Relaxed structures: F-43m ZnSe(110) on Fm-3m PbTe(110)

4 cells of ZnSe(110) on 3 of PbTe(110), with [1-10] along [1-1-2]; the film is strained by −0.2% and −0.2% in the plane and +0.2% along its normal. The learned potential PET-MAD placed the film on the substrate, for up to three pairs of terminations. DFT then relaxed up to 6 Å on each side of the interface, with the rest of the substrate held and the rest of the film rigid, and the same atoms of each slab alone.

The interface (30 Pb, 40 Se, 30 Te and 40 Zn atoms), relaxed in r2SCAN+rVV10:
140
Lattice="4.6017 6.5078 0 -9.2034 6.5078 0 0 0 56" pbc="T T F"
Te -6.905 6.439 7.064
Te -2.303 6.439 7.064
Te 2.298 6.439 7.064
Pb -2.302 3.416 7.241
Pb 2.299 3.416 7.241
Pb -2.302 9.924 7.241
Pb -4.602 6.506 9.172
Pb 0 6.506 9.172
Pb 4.601 6.506 9.172
Te -0.003 3.228 9.294
Te -4.604 9.736 9.294
Te -0.003 9.736 9.294
Pb -2.301 3.254 11.705
Pb 2.301 3.254 11.705
Te -6.902 6.508 11.705
Te -2.301 6.508 11.705
Te 2.301 6.508 11.705
Pb -2.301 9.762 11.705
Pb 0 0 14.006
Te -4.602 3.254 14.006
Te 0 3.254 14.006
Pb -4.602 6.508 14.006
Pb 0 6.508 14.006
Te -4.602 9.762 14.006
Pb -2.301 3.254 16.307
Pb 2.301 3.254 16.307
Te -6.902 6.508 16.307
Te -2.301 6.508 16.307
Te 2.301 6.508 16.307
Pb -2.301 9.762 16.307
Pb 0 0 18.608
Te -4.602 3.254 18.608
Te 0 3.254 18.608
Pb -4.602 6.508 18.608
Pb 0 6.508 18.608
Te -4.602 9.762 18.608
Pb -2.301 3.254 20.909
Pb 2.301 3.254 20.909
Te -6.902 6.508 20.909
Te -2.301 6.508 20.909
Te 2.301 6.508 20.909
Pb -2.301 9.762 20.909
Pb 0 0 23.21
Te -4.602 3.254 23.21
Te 0 3.254 23.21
Pb -4.602 6.508 23.21
Pb 0 6.508 23.21
Te -4.602 9.762 23.21
Pb -2.375 3.249 25.619
Te -2.308 6.521 25.634
Te 2.306 6.54 25.61
Pb -2.359 9.762 25.557
Te -6.925 6.557 25.687
Pb 2.307 3.276 25.837
Te -0.098 9.79 27.604
Pb -4.597 6.324 27.704
Pb -0.025 6.527 27.728
Te -4.466 9.703 27.764
Pb -4.613 12.746 27.789
Te -0.051 3.456 28.04
Zn 0.857 3.503 30.596
Se -1.408 7.686 30.646
Se -3.637 4.5 30.733
Se 3.082 4.532 30.658
Se -8.243 7.564 30.715
Zn -1.138 9.997 31.192
Zn 3.418 6.762 31.346
Zn -3.483 6.772 31.352
Se -0.268 4.431 32.673
Zn -0.335 6.862 32.693
Zn -5.029 10.264 32.667
Zn -2.591 3.771 32.8
Zn -7.235 6.896 32.789
Se -2.654 10.958 32.792
Se -4.973 7.816 32.855
Se 1.923 7.82 32.851
Zn 0.807 3.696 34.748
Se -1.46 7.712 34.748
Se 0.815 1.24 34.785
Se -3.801 4.51 34.8
Se 3.118 4.501 34.775
Zn 3.111 6.937 34.809
Zn -3.775 6.952 34.818
Zn -1.498 10.158 34.798
Zn -2.647 3.686 36.783
Se -0.343 4.497 36.782
Zn -7.248 6.94 36.783
Zn -0.346 6.94 36.783
Se -4.944 7.75 36.782
Se 1.958 7.75 36.782
Zn -4.948 10.194 36.783
Se -2.643 11.004 36.782
Se 0.808 1.243 38.782
Zn 0.805 3.686 38.782
Se -3.794 4.497 38.782
Se 3.109 4.496 38.782
Zn -3.797 6.94 38.782
Zn 3.105 6.94 38.782
Se -1.493 7.75 38.782
Zn -1.496 10.194 38.782
Zn -2.647 3.686 40.782
Se -0.343 4.497 40.781
Zn -7.248 6.94 40.782
Zn -0.346 6.94 40.782
Se -4.944 7.75 40.781
Se 1.958 7.75 40.781
Zn -4.948 10.194 40.782
Se -2.643 11.004 40.781
Se 0.808 1.243 42.781
Zn 0.805 3.686 42.782
Se -3.794 4.497 42.781
Se 3.109 4.496 42.781
Zn -3.797 6.94 42.782
Zn 3.105 6.94 42.782
Se -1.493 7.75 42.781
Zn -1.496 10.194 42.782
Zn -2.635 3.681 44.753
Se -0.327 4.487 44.797
Zn -7.237 6.935 44.753
Zn -0.334 6.934 44.753
Se -4.929 7.741 44.797
Se 1.974 7.741 44.797
Zn -4.936 10.188 44.753
Se -2.628 10.995 44.797
Se 0.807 1.244 46.754
Se -3.795 4.498 46.754
Se 3.108 4.498 46.754
Se -1.494 7.752 46.754
Zn 0.798 3.693 46.854
Zn -3.804 6.947 46.854
Zn 3.099 6.947 46.854
Zn -1.503 10.201 46.854
Zn -2.306 3.443 48.295
Zn -6.907 6.697 48.295
Zn -0.005 6.697 48.295
Zn -4.606 9.95 48.295
Se -0.236 4.421 48.929
Se -4.838 7.675 48.929
Se 2.064 7.675 48.929
Se -2.537 10.929 48.929

The strained slab of F-43m ZnSe(110) alone (40 Se and 40 Zn atoms), relaxed in r2SCAN+rVV10:
80
Lattice="4.6017 6.5078 0 -9.2034 6.5078 0 0 0 32" pbc="T T F"
Se -3.686 4.417 6.852
Se -8.287 7.673 6.854
Se -1.385 7.67 6.853
Se -5.986 10.926 6.851
Zn 1.149 3.44 7.488
Zn -3.453 6.692 7.486
Zn 3.449 6.692 7.487
Zn -1.153 9.945 7.488
Zn -2.653 3.688 8.929
Zn -7.254 6.942 8.929
Zn -0.351 6.942 8.928
Zn -4.953 10.197 8.928
Se -0.342 4.494 9.03
Se -4.944 7.747 9.028
Se 1.959 7.748 9.029
Se -2.642 11.001 9.029
Se 0.824 1.228 10.987
Zn 0.818 3.675 11.029
Se -3.776 4.483 10.986
Se 3.126 4.483 10.987
Zn -3.784 6.931 11.028
Zn 3.119 6.93 11.029
Se -1.476 7.736 10.986
Zn -1.483 10.183 11.029
Zn -2.647 3.683 13.002
Se -0.343 4.494 13.002
Zn -7.249 6.937 13.002
Zn -0.346 6.937 13.002
Se -4.944 7.747 13.002
Se 1.958 7.747 13.002
Zn -4.948 10.191 13.002
Se -2.644 11.001 13.002
Se 0.808 1.24 15.001
Zn 0.804 3.683 15.002
Se -3.794 4.494 15.001
Se 3.109 4.494 15.001
Zn -3.797 6.937 15.002
Zn 3.105 6.937 15.002
Se -1.493 7.747 15.001
Zn -1.496 10.191 15.002
Zn -2.647 3.683 17.002
Se -0.343 4.494 17.001
Zn -7.249 6.937 17.002
Zn -0.346 6.937 17.002
Se -4.944 7.747 17.001
Se 1.958 7.747 17.001
Zn -4.948 10.191 17.002
Se -2.644 11.001 17.001
Se 0.808 1.24 19.001
Zn 0.804 3.683 19.002
Se -3.794 4.494 19.001
Se 3.109 4.494 19.001
Zn -3.797 6.937 19.002
Zn 3.105 6.937 19.002
Se -1.493 7.747 19.001
Zn -1.496 10.191 19.002
Zn -2.635 3.678 20.973
Se -0.327 4.485 21.017
Zn -7.237 6.932 20.973
Zn -0.334 6.932 20.973
Se -4.929 7.738 21.017
Se 1.974 7.738 21.017
Zn -4.936 10.185 20.973
Se -2.628 10.992 21.017
Se 0.807 1.242 22.974
Se -3.795 4.495 22.974
Se 3.108 4.495 22.974
Se -1.494 7.749 22.974
Zn 0.798 3.69 23.074
Zn -3.804 6.944 23.074
Zn 3.099 6.944 23.074
Zn -1.503 10.198 23.074
Zn -2.306 3.44 24.515
Zn -6.907 6.694 24.515
Zn -0.005 6.694 24.515
Zn -4.607 9.948 24.515
Se -0.236 4.418 25.149
Se -4.838 7.672 25.149
Se 2.064 7.672 25.149
Se -2.537 10.926 25.149
